Relaxed structures from a DFT study of interstitial Os in Si (Fd-3m)

They can include metastable forms and reference structures, such as a clean host or a free molecule. Learned potentials proposed many of the starting structures, and made any amorphous part.

A periodic cell (OsSi256, charge -1, net moment 1 μB), relaxed in HSE06:
257
Lattice="-10.8781 10.8781 10.8781 10.8781 -10.8781 10.8781 10.8781 10.8781 -10.8781" pbc="T T T"
Si 10.877 8.216 -8.159
Si 8.175 10.878 -8.158
Si 9.534 6.831 -6.814
Si 6.822 9.517 -6.805
Si 9.444 12.282 -6.728
Si 5.441 5.44 -5.442
Si 10.877 5.451 -5.448
Si 8.162 8.153 -5.441
Si 5.451 10.876 -5.447
Si 9.522 4.085 -4.086
Si 14.96 4.076 -4.077
Si 6.801 6.799 -4.081
Si 12.238 6.786 -4.068
Si 4.085 9.522 -4.085
Si 9.526 9.519 -4.103
Si 6.787 12.24 -4.068
Si 4.074 14.958 -4.076
Si 10.877 2.722 -2.722
Si 16.319 2.717 -2.717
Si 8.161 5.44 -2.722
Si 13.601 5.432 -2.711
Si 5.441 8.161 -2.722
Si 10.877 8.161 -2.726
Si 2.721 10.877 -2.721
Si 8.166 10.876 -2.733
Si 5.428 13.598 -2.71
Si 2.716 16.318 -2.717
Si 9.517 1.361 -1.361
Si 14.963 1.355 -1.354
Si 6.803 4.08 -1.363
Si 12.239 4.074 -1.355
Si 4.082 6.802 -1.363
Si 9.521 6.801 -1.363
Si 1.36 9.517 -1.36
Si 6.804 9.522 -1.366
Si 4.071 12.239 -1.353
Si 1.355 14.964 -1.353
Si 6.794 14.958 -1.356
Si 4.076 17.678 -1.358
Si 1.351 20.397 -1.336
Si 0 0 0.022
Si 5.426 -0.002 0.008
Si 10.878 0 -0.002
Si 16.329 0.002 0.008
Si 8.155 2.718 0.001
Si 13.6 2.716 0.003
Si 2.753 2.755 -0.034
Si -0.002 5.426 0.009
Si 5.448 5.446 -0.003
Si 10.877 5.438 0
Si 2.718 8.155 0.001
Si 8.161 8.162 -0.003
Si -0.001 10.878 0
Si 5.44 10.877 -0.002
Si 2.714 13.6 0.004
Si 0 16.329 0.009
Si 5.436 16.318 0.003
Si 2.715 19.032 0.002
Si 1.433 1.404 1.289
Si 4.055 -1.361 1.366
Si 9.516 -1.358 1.361
Si 14.963 -1.36 1.36
Si 6.792 1.359 1.36
Si 12.239 1.357 1.36
Si 17.7 1.36 1.366
Si -1.344 4.046 1.375
Si 4.09 4.092 1.359
Si 9.517 4.078 1.36
Si 14.96 4.077 1.363
Si 1.359 6.793 1.36
Si 6.804 6.804 1.358
Si 12.237 6.8 1.359
Si -1.358 9.516 1.362
Si 4.079 9.517 1.359
Si 9.519 9.521 1.358
Si 1.357 12.239 1.362
Si 6.797 12.239 1.359
Si -1.361 14.963 1.36
Si 4.071 14.964 1.364
Si 1.343 17.709 1.375
Si 5.432 -2.718 2.718
Si 10.877 -2.718 2.719
Si 16.323 -2.718 2.721
Os -0.001 0.007 2.72
Si 2.702 0 2.719
Si 8.154 0 2.72
Si 13.601 0 2.719
Si -0.001 2.661 2.719
Si 5.431 2.717 2.721
Si 10.877 2.717 2.719
Si 16.324 2.717 2.719
Si -2.71 5.425 2.718
Si 2.709 5.425 2.721
Si 8.158 5.439 2.72
Si 13.597 5.44 2.719
Si -0.001 8.154 2.72
Si 5.436 8.155 2.72
Si 10.877 8.16 2.719
Si -2.721 10.878 2.719
Si 2.719 10.878 2.72
Si 8.156 10.878 2.719
Si -0.001 13.602 2.72
Si 5.436 13.601 2.719
Si -2.711 16.33 2.721
Si 2.709 16.33 2.718
Si 9.517 -4.079 4.079
Si 14.96 -4.078 4.076
Si 1.43 -1.404 4.147
Si 6.792 -1.36 4.079
Si 12.239 -1.358 4.078
Si 4.055 1.36 4.073
Si 9.516 1.357 4.078
Si 14.963 1.359 4.079
Si 1.343 4.046 4.064
Si 6.795 4.077 4.076
Si 12.238 4.078 4.079
Si -1.361 6.793 4.079
Si 4.071 6.792 4.075
Si 9.518 6.8 4.08
Si -4.081 9.517 4.08
Si 1.357 9.516 4.077
Si 6.797 9.516 4.08
Si -1.358 12.239 4.077
Si 4.079 12.239 4.081
Si 9.519 12.235 4.081
Si -4.072 14.964 4.075
Si 1.359 14.963 4.079
Si 4.09 17.664 4.08
Si 10.877 -5.439 5.439
Si 8.155 -2.718 5.438
Si 13.6 -2.717 5.436
Si -0.001 0 5.417
Si 5.426 0.002 5.431
Si 10.877 0 5.441
Si 2.715 2.724 5.437
Si 8.155 2.716 5.436
Si 13.6 2.718 5.438
Si 0 5.426 5.43
Si 5.436 5.438 5.436
Si 10.878 5.438 5.439
Si 16.307 5.446 5.442
Si -2.72 8.155 5.438
Si 2.715 8.156 5.435
Si 8.159 8.16 5.442
Si -5.441 10.877 5.441
Si -0.001 10.878 5.439
Si 5.44 10.879 5.441
Si -2.716 13.6 5.435
Si 2.718 13.6 5.438
Si 2.752 -2.754 5.472
Si -2.754 2.755 5.473
Si 9.521 -6.801 6.802
Si 6.802 -4.081 6.802
Si 12.239 -4.075 6.794
Si 4.089 -1.362 6.81
Si 9.517 -1.362 6.8
Si 1.35 1.359 6.775
Si 6.792 1.355 6.793
Si 12.238 1.361 6.8
Si -1.361 4.092 6.81
Si 4.076 4.078 6.797
Si 9.516 4.074 6.794
Si -4.083 6.802 6.802
Si 1.355 6.792 6.792
Si 6.794 6.798 6.795
Si 12.234 6.801 6.802
Si -6.806 9.522 6.805
Si -1.361 9.517 6.799
Si 4.072 9.517 6.792
Si 9.518 9.518 6.804
Si -4.073 12.239 6.792
Si 1.36 12.239 6.799
Si 6.805 12.233 6.805
Si -6.796 14.958 6.795
Si 13.601 -5.433 8.15
Si 2.71 0.002 8.145
Si 8.154 5.432 8.15
Si 5.428 8.158 8.149
Si -5.429 13.598 8.149
Si 10.877 -8.161 8.165
Si 8.161 -5.44 8.161
Si 5.448 -2.72 8.168
Si 10.877 -2.723 8.161
Si 8.156 0.001 8.157
Si 0 2.717 8.152
Si 5.436 2.717 8.156
Si 10.878 2.722 8.161
Si -2.724 5.446 8.168
Si 2.716 5.438 8.156
Si -5.443 8.161 8.161
Si 0 8.155 8.156
Si 10.878 8.161 8.165
Si -8.168 10.876 8.172
Si -2.722 10.877 8.16
Si 2.721 10.879 8.16
Si 8.167 10.88 8.172
Si 9.526 -9.519 9.543
Si 6.801 -6.8 9.521
Si 12.238 -6.786 9.507
Si 4.083 -4.081 9.522
Si 9.522 -4.086 9.525
Si 1.359 -1.36 9.513
Si 6.805 -1.361 9.525
Si -1.36 1.359 9.513
Si 4.072 1.355 9.512
Si 9.517 1.361 9.518
Si 1.356 4.077 9.515
Si 6.795 4.076 9.516
Si -1.362 6.804 9.523
Si 4.074 6.797 9.515
Si 9.517 6.786 9.507
Si -4.086 9.522 9.524
Si 1.36 9.516 9.517
Si 6.788 9.516 9.507
Si -6.788 12.24 9.507
Si 8.125 8.125 10.845
Si 8.162 -8.154 10.88
Si 5.441 -5.44 10.881
Si 2.718 -2.718 10.875
Si 8.162 -2.723 10.882
Si -0.001 0 10.874
Si 5.437 0.001 10.876
Si -2.719 2.718 10.875
Si 2.716 2.716 10.875
Si 8.159 2.722 10.879
Si 0 5.439 10.878
Si 5.429 5.432 10.875
Si -2.723 8.162 10.881
Si 2.722 8.16 10.879
Si 6.806 -4.087 12.242
Si 4.08 -1.362 12.237
Si 1.358 1.357 12.236
Si 6.797 1.361 12.237
Si -1.36 4.078 12.237
Si 4.073 4.074 12.236
Si -4.083 6.8 12.241
Si 1.36 6.8 12.238
Si 6.787 6.786 12.237
Si 9.447 9.474 12.17
Si 5.441 -2.723 13.597
Si 2.721 0 13.598
Si -0.001 2.717 13.598
Si 5.441 2.723 13.598
Si -2.72 5.438 13.597
Si 2.719 5.438 13.598
Si 6.787 -6.786 14.958
Si 4.073 -4.074 14.959
Si 1.358 -1.357 14.959
Si 4.08 1.361 14.958
Si -4.075 4.074 14.959
Si 1.359 4.078 14.958
Si 2.715 -2.716 16.32
Si -0.001 0 16.321
Si -2.717 2.716 16.32
Si 2.718 2.718 16.32
Si -5.43 5.432 16.32
Si 1.359 1.359 17.683

A periodic cell (OsSi256, charge +2), relaxed in DD-r2SCAN (8.5% exact exchange):
257
Lattice="-10.8755 10.8755 10.8755 10.8755 -10.8755 10.8755 10.8755 10.8755 -10.8755" pbc="T T T"
Si 8.164 10.867 -8.151
Si 9.518 6.8 -6.796
Si 12.232 9.514 -6.796
Si 5.438 5.437 -5.436
Si 10.88 5.436 -5.437
Si 16.308 5.439 -5.437
Si 8.153 8.154 -5.441
Si 13.596 8.152 -5.437
Si 5.443 10.867 -5.43
Si 4.078 4.078 -4.079
Si 6.798 6.8 -4.076
Si 12.218 6.813 -4.068
Si 4.076 9.513 -4.075
Si 9.5 9.531 -4.094
Si 6.794 12.237 -4.076
Si 4.075 14.956 -4.076
Si 5.437 2.72 -2.717
Si 2.719 5.438 -2.72
Si 8.157 5.436 -2.714
Si 13.594 5.437 -2.722
Si 5.436 8.154 -2.717
Si 10.856 8.175 -2.738
Si 2.719 10.877 -2.72
Si 8.153 10.879 -2.717
Si 5.436 13.596 -2.718
Si 2.719 16.313 -2.715
Si 4.078 1.358 -1.36
Si 12.179 4.022 -1.415
Si 1.361 4.078 -1.359
Si 6.795 4.081 -1.357
Si 17.662 4.062 -1.376
Si 4.076 6.797 -1.359
Si 9.526 6.813 -1.376
Si 1.359 9.517 -1.36
Si 6.798 9.514 -1.362
Si 12.218 9.506 -1.376
Si 4.078 12.234 -1.36
Si 1.359 14.954 -1.358
Si -0.001 0.001 0.001
Si 5.438 0.001 -0.001
Si 10.88 0 -0.002
Si 16.308 0 0.002
Si 2.719 2.717 0
Si 8.157 2.723 -0.002
Si 13.594 2.715 0
Si 0.003 5.438 0
Si 5.434 5.438 0
Si 10.872 5.437 0
Os 13.594 5.438 0
Si 2.719 8.158 0
Si 8.157 8.152 0.002
Si -0.001 10.874 -0.001
Si 5.438 10.874 0.001
Si 2.719 13.593 0
Si -0.002 16.313 0
Si 4.078 -1.359 1.36
Si 9.518 -1.359 1.362
Si 17.688 1.343 1.35
Si 1.359 1.358 1.36
Si 6.798 1.361 1.362
Si 12.218 1.369 1.376
Si 15.009 4.022 1.415
Si -1.358 4.081 1.357
Si 4.076 4.079 1.359
Si 9.526 4.062 1.376
Si 1.361 6.797 1.359
Si 6.795 6.794 1.357
Si 12.179 6.853 1.415
Si -1.361 9.514 1.362
Si 4.078 9.517 1.36
Si 9.5 9.532 1.35
Si 1.359 12.234 1.36
Si 6.794 12.238 1.357
Si -1.361 14.953 1.36
Si 4.078 14.954 1.358
Si 1.359 17.672 1.358
Si -1.357 20.388 1.357
Si 2.719 -0.002 2.72
Si 8.153 -0.004 2.717
Si 13.596 0 2.714
Si 0 2.72 2.717
Si 5.436 2.721 2.717
Si 10.856 2.7 2.738
Si 2.719 5.438 2.72
Si 8.157 5.439 2.714
Si 13.594 5.438 2.722
Si 0.001 8.154 2.717
Si 5.437 8.155 2.717
Si -2.716 10.879 2.717
Si 2.718 10.877 2.72
Si 8.148 10.883 2.724
Si 0.001 13.596 2.718
Si 5.435 13.596 2.718
Si -2.718 16.312 2.72
Si 2.719 16.313 2.715
Si 0.002 19.03 2.718
Si 16.358 2.674 2.764
Si 10.83 8.201 2.764
Si 14.954 -4.078 4.079
Si 6.794 -1.362 4.076
Si 12.232 -1.359 4.076
Si 17.67 -1.362 4.076
Si 9.5 1.344 4.093
Si 14.944 1.343 4.094
Si -1.357 1.362 4.076
Si 4.076 1.362 4.075
Si -4.063 4.087 4.094
Si 1.359 4.078 4.079
Si 6.798 4.075 4.076
Si 12.218 4.062 4.068
Si -1.361 6.8 4.076
Si 4.078 6.797 4.079
Si 9.5 6.788 4.094
Si -4.063 9.531 4.093
Si 1.361 9.513 4.075
Si 6.794 9.513 4.076
Si -1.357 12.237 4.076
Si 4.081 12.237 4.079
Si 1.362 14.956 4.076
Si 6.795 14.951 4.079
Si 4.075 17.67 4.076
Si 10.874 -5.437 5.439
Si 8.164 -2.714 5.429
Si 13.595 -2.718 5.436
Si 0.002 0.003 5.434
Si 5.443 0.008 5.429
Si 10.877 -0.004 5.441
Si -2.711 2.713 5.446
Si 2.719 2.718 5.439
Si 8.153 2.721 5.441
Si 13.596 2.723 5.437
Si -0.001 5.437 5.436
Si 5.438 5.438 5.436
Si 10.88 5.439 5.437
Si 16.308 5.436 5.437
Si -2.716 8.154 5.441
Si 2.718 8.157 5.439
Si 8.148 8.162 5.446
Si 13.592 8.152 5.437
Si -5.44 10.879 5.441
Si -0.006 10.867 5.429
Si 5.435 10.872 5.434
Si -2.727 13.589 5.429
Si 2.717 13.599 5.438
Si 9.515 -6.8 6.799
Si 6.813 -4.088 6.781
Si 12.234 -4.078 6.796
Si 9.518 -1.362 6.8
Si 4.069 -1.344 6.781
Si 1.356 1.358 6.799
Si 6.794 1.362 6.8
Si 12.232 1.361 6.796
Si -1.357 4.08 6.8
Si 4.078 4.078 6.796
Si 9.518 4.075 6.796
Si -4.081 6.8 6.796
Si 1.359 6.797 6.796
Si 6.794 6.795 6.8
Si 12.237 6.794 6.799
Si -6.795 9.514 6.796
Si -1.357 9.513 6.8
Si 4.081 9.517 6.799
Si 9.518 9.513 6.8
Si -4.081 12.237 6.8
Si 1.368 12.219 6.781
Si 6.812 12.219 6.782
Si 4.094 14.937 6.807
Si -1.376 14.963 6.781
Si 5.482 -2.674 8.112
Si -0.045 13.549 8.112
Si 5.456 13.575 8.138
Si 10.876 -8.155 8.159
Si 8.156 -5.436 8.161
Si 10.876 -2.721 8.158
Si 2.72 -0.001 8.161
Si 8.164 0.008 8.151
Si 0.002 2.72 8.159
Si 5.436 2.719 8.158
Si 10.877 2.721 8.158
Si -2.721 5.437 8.156
Si 2.719 5.438 8.155
Si 8.158 5.438 8.156
Si -5.44 8.154 8.158
Si 0.001 8.156 8.158
Si 5.435 8.155 8.159
Si 10.877 8.155 8.157
Si -8.158 10.874 8.156
Si -2.727 10.867 8.151
Si 2.717 10.876 8.161
Si 8.16 10.872 8.159
Si 9.515 -9.514 9.513
Si 9.518 -4.081 9.519
Si 4.134 -4.023 9.46
Si 6.813 -1.344 9.525
Si -1.358 1.358 9.513
Si 4.075 1.361 9.519
Si 9.519 1.362 9.518
Si -4.078 4.078 9.516
Si 1.359 4.08 9.516
Si 6.798 4.078 9.516
Si -6.798 6.797 9.518
Si -1.361 6.797 9.516
Si 4.078 6.795 9.516
Si 9.515 6.797 9.516
Si -9.517 9.517 9.516
Si -4.082 9.513 9.518
Si 1.362 9.514 9.519
Si 6.795 9.517 9.513
Si -1.376 12.219 9.525
Si 4.094 12.245 9.5
Si 8.156 -8.152 10.877
Si 5.441 -5.438 10.875
Si 2.719 -2.716 10.875
Si 8.156 -2.724 10.874
Si 0.004 -0.001 10.877
Si 5.433 -0.001 10.874
Si -2.718 2.718 10.876
Si 2.719 2.722 10.875
Si 8.155 2.718 10.875
Si -5.437 5.438 10.875
Si -0.002 5.438 10.875
Si 5.439 5.438 10.875
Si -8.157 8.158 10.875
Si -2.718 8.157 10.875
Si 2.719 8.153 10.875
Si 8.155 8.157 10.876
Si 1.362 1.361 12.232
Si 6.795 1.358 12.237
Si -1.361 4.078 12.235
Si 4.078 4.08 12.234
Si -4.078 6.797 12.235
Si 1.359 6.795 12.234
Si 6.798 6.797 12.235
Si 4.075 9.514 12.232
Si 6.787 -4.062 12.251
Si 4.094 -1.37 12.251
Si 8.156 -5.44 13.59
Si 5.456 -2.7 13.613
Si 2.717 -0.001 13.59
Si 0.001 2.719 13.593
Si 5.435 2.72 13.592
Si -2.721 5.438 13.595
Si 2.719 5.438 13.596
Si -5.44 8.155 13.594
Si 0.002 8.155 13.592
Si 5.436 8.156 13.593
Si 4.094 -4.062 14.944
Si 1.368 -1.344 14.97
Si -1.357 1.362 14.951
Si 4.081 1.358 14.952
Si 1.359 4.078 14.954
Si 6.794 4.08 14.951
Si -1.357 6.795 14.951
Si -0.006 0.008 16.321
Si -2.716 2.721 16.31
Si 2.718 2.718 16.312
Si 1.361 1.362 17.676

A periodic cell (OsSi256, charge +1, net moment 1 μB), relaxed in DD-r2SCAN (8.5% exact exchange):
257
Lattice="-10.8755 10.8755 10.8755 10.8755 -10.8755 10.8755 10.8755 10.8755 -10.8755" pbc="T T T"
Si 9.515 9.516 -9.516
Si 8.16 10.873 -8.152
Si 9.514 6.793 -6.794
Si 6.797 9.518 -6.794
Si 12.227 9.493 -6.803
Si 5.437 5.438 -5.439
Si 8.159 8.159 -5.438
Si 13.586 8.15 -5.444
Si 5.437 10.875 -5.436
Si 4.078 4.08 -4.078
Si 6.798 6.798 -4.078
Si 12.235 6.79 -4.077
Si 4.078 9.514 -4.078
Si 9.521 9.521 -4.077
Si 6.796 12.235 -4.078
Si 4.078 14.956 -4.078
Si 5.435 2.719 -2.719
Si 10.871 2.718 -2.717
Si 2.718 5.438 -2.717
Si 8.152 5.434 -2.72
Si 13.594 5.432 -2.719
Si 10.863 8.141 -2.726
Si 5.438 8.155 -2.718
Si 8.159 10.878 -2.721
Si 5.437 13.594 -2.721
Si 2.717 16.314 -2.718
Si 4.078 1.359 -1.359
Si 9.511 1.359 -1.356
Si 14.953 1.359 -1.357
Si 1.361 4.076 -1.357
Si 6.793 4.076 -1.358
Si 12.233 4.075 -1.359
Si 17.67 4.075 -1.361
Si 4.078 6.796 -1.357
Si 9.508 6.79 -1.355
Si 14.952 6.79 -1.36
Si 6.798 9.518 -1.362
Si 4.078 12.235 -1.361
Si 12.193 9.476 -1.319
Si 0.004 -0.002 0.005
Si 5.435 0.003 0.003
Si 10.878 0.002 -0.003
Si 16.314 0.001 0.003
Si 2.72 2.715 0.003
Si 8.151 2.721 0.005
Si 13.592 2.718 0.003
Si 19.028 2.717 -0.003
Si 0.001 5.436 -0.002
Si 5.437 5.435 0.004
Si 10.875 5.435 0
Si 16.313 5.433 0.001
Si 13.601 8.141 0.012
Si 2.719 8.16 -0.004
Si 8.153 8.158 -0.001
Si 5.438 10.877 -0.002
Si 10.861 10.88 0.014
Si 2.717 13.593 -0.002
Si 0.002 16.311 -0.001
Si 5.436 16.309 -0.004
Si 4.078 -1.355 1.366
Si 14.953 -1.357 1.362
Si 1.365 1.358 1.368
Si 6.79 1.361 1.368
Si 12.231 1.359 1.364
Si 17.675 1.359 1.364
Si 4.077 4.073 1.366
Si 9.515 4.078 1.36
Si 14.953 4.076 1.362
Si 1.355 6.804 1.352
Si 6.793 6.801 1.358
Si 12.23 6.79 1.367
Si -1.36 9.516 1.36
Si 4.077 9.518 1.358
Si 9.507 9.512 1.368
Si 1.355 12.235 1.355
Si 6.8 12.235 1.355
Si -1.352 14.957 1.368
Si 4.078 14.951 1.358
Si 1.362 17.669 1.358
Si 10.877 -2.717 2.72
Si 16.312 -2.715 2.723
Si 2.71 -0.013 2.741
Si 8.17 0.005 2.705
Si 13.592 0.001 2.722
Si -0.015 2.714 2.705
Si 5.445 2.732 2.741
Si 10.87 2.721 2.724
Si 16.314 2.717 2.722
Si -2.722 5.436 2.72
Si 8.164 5.45 2.711
Si 13.594 5.434 2.723
Si 2.725 5.453 2.707
Si 0 8.159 2.72
Si 5.437 8.161 2.719
Si 10.876 8.158 2.722
Si 2.717 10.876 2.716
Si 8.153 10.877 2.722
Si 0.002 13.592 2.722
Si 5.439 13.593 2.716
Si -2.721 16.311 2.722
Si 2.718 16.309 2.719
Si -0.009 19.02 2.711
Si 6.837 -1.399 4.038
Si 1.318 4.118 4.038
Si 12.232 -1.358 4.081
Si -1.352 1.358 4.085
Si 4.078 1.359 4.092
Si 9.507 1.361 4.085
Si 14.953 1.359 4.081
Si -4.077 4.076 4.081
Si 6.803 4.101 4.072
Si 12.233 4.076 4.082
Si -1.368 6.804 4.074
Si 4.077 6.804 4.08
Si 9.517 6.801 4.082
Si 1.358 9.519 4.078
Si 6.795 9.518 4.08
Si -1.364 12.235 4.075
Si 4.078 12.235 4.076
Si 1.36 14.951 4.08
Si 6.797 14.951 4.078
Si 4.078 17.666 4.08
Si 8.168 -2.735 5.445
Si 13.592 -2.72 5.438
Si 5.483 -0.073 5.393
Si 0.021 -0.013 5.43
Si 10.872 0.003 5.44
Si -2.717 2.715 5.44
Si 8.134 2.731 5.43
Si 13.594 2.719 5.44
Si 2.673 2.792 5.393
Si -5.437 5.438 5.438
Si 5.444 5.444 5.431
Si 10.871 5.435 5.438
Si -0.013 5.453 5.445
Si -2.723 8.16 5.439
Si 2.718 8.162 5.438
Si 8.156 8.161 5.438
Si -0.004 10.876 5.436
Si 5.437 10.877 5.438
Si -2.722 13.593 5.437
Si 2.718 13.592 5.438
Si -0.001 16.309 5.438
Si 5.437 16.307 5.438
Si 6.795 -4.085 6.796
Si 12.232 -4.078 6.798
Si 4.078 -1.383 6.797
Si 9.51 -1.355 6.796
Si 1.371 1.359 6.797
Os 4.078 1.359 6.797
Si 6.784 1.359 6.797
Si 12.234 1.359 6.797
Si -1.355 4.073 6.796
Si 4.078 4.101 6.797
Si 9.51 4.073 6.798
Si -4.077 6.796 6.798
Si 1.36 6.804 6.796
Si 6.795 6.804 6.798
Si 12.232 6.796 6.797
Si -6.798 9.514 6.797
Si -1.362 9.518 6.797
Si 4.078 9.52 6.797
Si 9.517 9.518 6.798
Si -4.081 12.235 6.797
Si 1.356 12.235 6.797
Si 6.799 12.235 6.797
Si 4.078 14.949 6.797
Si -1.362 14.951 6.798
Si 8.168 5.453 8.149
Si 10.877 -8.158 8.158
Si 8.156 -5.442 8.157
Si 5.444 -2.725 8.164
Si 10.871 -2.717 8.157
Si 2.673 -0.073 8.202
Si 8.134 -0.013 8.165
Si 13.594 0 8.155
Si 0.021 2.731 8.165
Si 10.872 2.715 8.155
Si 5.483 2.792 8.202
Si -2.716 5.435 8.157
Si 2.711 5.444 8.164
Si -5.438 8.156 8.158
Si -0.001 8.161 8.157
Si 5.437 8.162 8.157
Si 10.879 8.16 8.156
Si -8.155 10.875 8.157
Si -2.722 10.877 8.158
Si 2.718 10.877 8.156
Si 8.159 10.876 8.158
Si 5.437 13.592 8.156
Si 9.519 -9.516 9.52
Si 9.517 -4.082 9.513
Si 6.803 -1.383 9.523
Si 12.233 -1.358 9.513
Si -1.352 1.361 9.51
Si 4.078 1.359 9.503
Si 9.507 1.358 9.51
Si -4.078 4.076 9.513
Si 1.352 4.101 9.523
Si 12.232 4.076 9.514
Si -6.798 6.798 9.518
Si -1.362 6.801 9.513
Si 4.078 6.804 9.515
Si 9.523 6.804 9.52
Si -9.514 9.518 9.517
Si -4.082 9.518 9.518
Si 1.36 9.518 9.514
Si 6.797 9.519 9.517
Si 6.837 4.118 9.557
Si 8.164 -2.731 10.884
Si 5.445 -0.013 10.854
Si 10.87 -0.002 10.871
Si -2.715 2.721 10.871
Si 2.71 2.732 10.854
Si 8.17 2.714 10.889
Si -0.009 5.45 10.884
Si 5.43 5.453 10.888
Si -8.158 8.159 10.879
Si -2.721 8.158 10.873
Si 2.718 8.161 10.876
Si 8.155 8.159 10.875
Si 9.507 -6.794 12.227
Si 6.793 -4.082 12.237
Si 4.077 -1.355 12.229
Si 1.365 1.361 12.227
Si 6.79 1.358 12.227
Si -1.36 4.078 12.235
Si 4.078 4.073 12.229
Si -4.075 6.79 12.227
Si 1.362 6.801 12.237
Si 6.8 6.804 12.243
Si -1.352 9.512 12.227
Si 5.437 -2.717 13.591
Si 2.72 0.003 13.591
Si 8.151 -0.002 13.59
Si 0.004 2.721 13.59
Si 5.435 2.715 13.591
Si -2.72 5.435 13.595
Si 2.718 5.435 13.591
Si -5.446 8.141 13.583
Si -1.353 6.79 14.95
Si 4.078 -4.077 14.952
Si 1.361 -1.357 14.952
Si 6.793 -1.358 14.953
Si -1.356 1.359 14.951
Si 4.078 1.359 14.954
Si 1.362 4.076 14.953
Si 6.794 4.076 14.952
Si 4.077 6.796 14.952
Si 2.718 -2.72 16.312
Si 0.002 0.001 16.312
Si 5.435 0 16.314
Si -2.716 2.718 16.312
Si 2.72 2.719 16.314
Si 0.003 5.434 16.314
Si 1.361 1.359 17.673
Si -1.358 4.076 17.673
